Relaxed structures from a DFT study of an interstitial O2 molecule in amorphous In-Ga-Zn oxide (In:Ga:Zn = 1:4:1)

They can include metastable forms and reference structures, such as a clean host or a free molecule. Learned potentials proposed many of the starting structures, and made any amorphous part.

A periodic cell (Ga48In12O104Zn12, charge -2), relaxed in HSE06:
176
Lattice="12.8856 0 0 0 12.8856 0 0 0 12.8856" pbc="T T T"
In 11.809 8.265 0.009
In 1.83 3.421 0.1
O 9.716 4.388 0.117
O 8.119 6.695 0.123
O 12.135 3.008 0.228
O 7.358 3.385 0.238
Ga 1.856 7.914 0.208
O 4.492 12.231 0.284
Ga 6.258 0.181 0.393
Ga 9.007 2.559 0.54
O 3.957 4.186 0.473
O 5.688 8.633 0.465
O 8.356 0.762 0.72
Ga 1.706 10.879 0.821
O 5.372 1.702 1.004
O 3.579 6.808 0.995
O 2.749 9.347 0.972
Ga 11.367 11.691 0.979
O 12.321 0.376 1.187
O 12.743 10.437 1.222
Ga 10.261 6.003 1.265
O 8.173 8.929 1.343
O 0.54 7.543 1.417
Zn 6.493 10.034 1.517
Ga 4.312 8.397 1.627
O 6.81 11.856 1.713
In 3.731 0.675 1.838
O 1.565 4.628 1.813
Ga 7.52 7.229 1.811
O 10.821 7.913 1.846
O 9.855 11.286 1.892
O 2.086 1.997 1.953
Ga 11.635 3.22 2.043
O 2.056 12.238 1.967
O 10.02 2.372 2.116
Zn 3.516 5.219 2.148
Ga 8.489 12.475 2.139
O 11.576 5.043 2.185
Ga 0.746 0.679 2.482
O 8.826 5.979 2.475
Zn 0.357 5.952 2.747
O 5.997 6.796 2.716
Zn 9.659 9.39 2.697
O 5.044 9.518 2.844
In 12.649 9.039 2.891
O 12.83 2.385 3.22
Ga 1.635 3.388 3.245
O 3.471 3.956 3.728
O 4.208 1.142 3.835
O 6.189 3.78 3.805
O 8.403 0.204 3.865
Zn 9.731 1.679 3.922
O 2.941 6.838 3.983
O 8.636 8.276 4.006
O 1.459 9.78 3.989
O 11.18 9.991 3.962
Ga 9.245 6.598 4.13
O 0.158 7.402 4.162
O 0.747 0.091 4.302
O 1.076 4.735 4.449
Ga 4.915 2.708 4.513
Ga 6.094 6.638 4.496
O 9.229 3.359 4.814
Ga 1.96 8.159 4.808
In 4.846 9.994 4.773
O 3.514 11.605 4.811
Ga 7.524 3.87 4.939
Ga 1.687 11.456 4.86
Ga 2.958 5.278 4.998
O 10.981 0.814 5.058
O 7.748 5.84 5.142
O 10.658 6.021 5.071
Ga 7.812 12.141 5.333
Ga 4.707 0.078 5.368
Ga 12.709 1.469 5.394
O 6.078 11.572 5.353
O 6.14 8.281 5.465
O 6.048 1.397 5.631
O 8.852 10.618 5.577
O 4.844 5.815 5.68
Ga 12.1 7.183 5.72
Ga 10.724 10.325 5.682
O 11.876 3.273 5.771
Zn 8.008 8.899 5.769
O 1.44 2.455 5.92
Ga 10.415 4.303 5.884
O 3.51 8.839 5.883
O 4.225 3.312 6.256
Ga 0.553 4.17 6.258
O 1.121 7.993 6.538
O 11.187 8.619 6.454
O 1.249 11.096 6.623
O 7.052 3.743 6.725
O 2.248 5.068 6.726
O 3.654 0.643 6.926
O 12.564 5.84 6.888
O 8.307 0.141 6.967
In 10.405 0.441 7.001
Ga 2.882 2.311 7.036
In 4.867 7.539 7.019
Ga 5.408 4.512 7.11
Ga 8.17 5.926 7.084
O 11.168 11.416 7.062
O 8.673 7.697 7.197
O 12.52 0.904 7.321
Zn 6.946 1.8 7.282
O 9.568 4.81 7.443
In 2.341 9.602 7.498
Ga 1.6 6.541 7.63
O 6.457 6.113 7.76
O 4.014 10.931 7.898
Ga 10.289 8.157 7.991
Zn 0.071 11.883 7.992
O 0.008 3.771 8.229
O 3.203 7.268 8.225
O 10.31 2.013 8.444
Ga 3.374 12.552 8.45
O 7.296 10.439 8.481
Ga 12.137 2.19 8.618
Ga 7.911 12.169 8.624
Ga 11.985 5.326 8.735
O 5.362 8.759 8.663
O 6.11 12.622 8.809
O 2.72 2.464 8.933
O 5.012 4.464 8.905
O 10.97 6.844 9.02
Ga 5.497 10.74 8.978
O 9.78 9.516 9.076
O 1.668 12.68 9.087
O 7.351 1.97 9.197
O 0.755 6.191 9.244
O 6.448 8.158 9.355
O 2.143 9.422 9.528
Ga 8.048 9.142 9.648
In 9.107 3.048 9.778
O 12.509 10.935 9.784
Ga 3.947 3.436 9.95
In 6.309 5.963 9.936
O 9.241 12.284 9.854
Zn 3.383 8.037 10.036
O 4.012 0.212 10.172
Ga 5.939 1.039 10.186
Ga 1.734 1.274 10.186
O 10.971 4.44 10.242
O 12.728 1.566 10.258
O 8.173 4.837 10.448
Zn 9.843 6.234 10.492
In 10.603 10.786 10.506
O 8.443 7.514 10.591
Ga 1.55 5.665 10.748
Ga 1.029 10.234 10.692
O 4.774 10.457 10.691
O 5.119 2.517 11.036
O 3.102 4.69 10.962
O 4.849 7.175 10.975
O 7.573 9.795 11.374
O 6.817 0.176 11.544
Zn 5.74 8.969 11.501
Ga 3.83 11.815 11.525
Zn 8.791 0.211 11.603
O 9.729 2.005 11.644
O 2.414 7.03 11.605
O 2.093 1.752 11.876
O 0.522 4.756 11.884
O 5.917 5.09 11.934
O 0.601 8.93 11.934
O 2.025 11.331 11.896
Ga 11.546 4.526 12.049
In 11.774 1.238 12.075
O 10.27 9.34 12.054
O 10.859 12.216 12.127
Ga 4.168 5.894 12.216
Ga 7.862 4.979 12.331
Ga 8.571 8.53 12.309
O 11.037 6.375 12.37
Ga 5.493 3.224 12.78
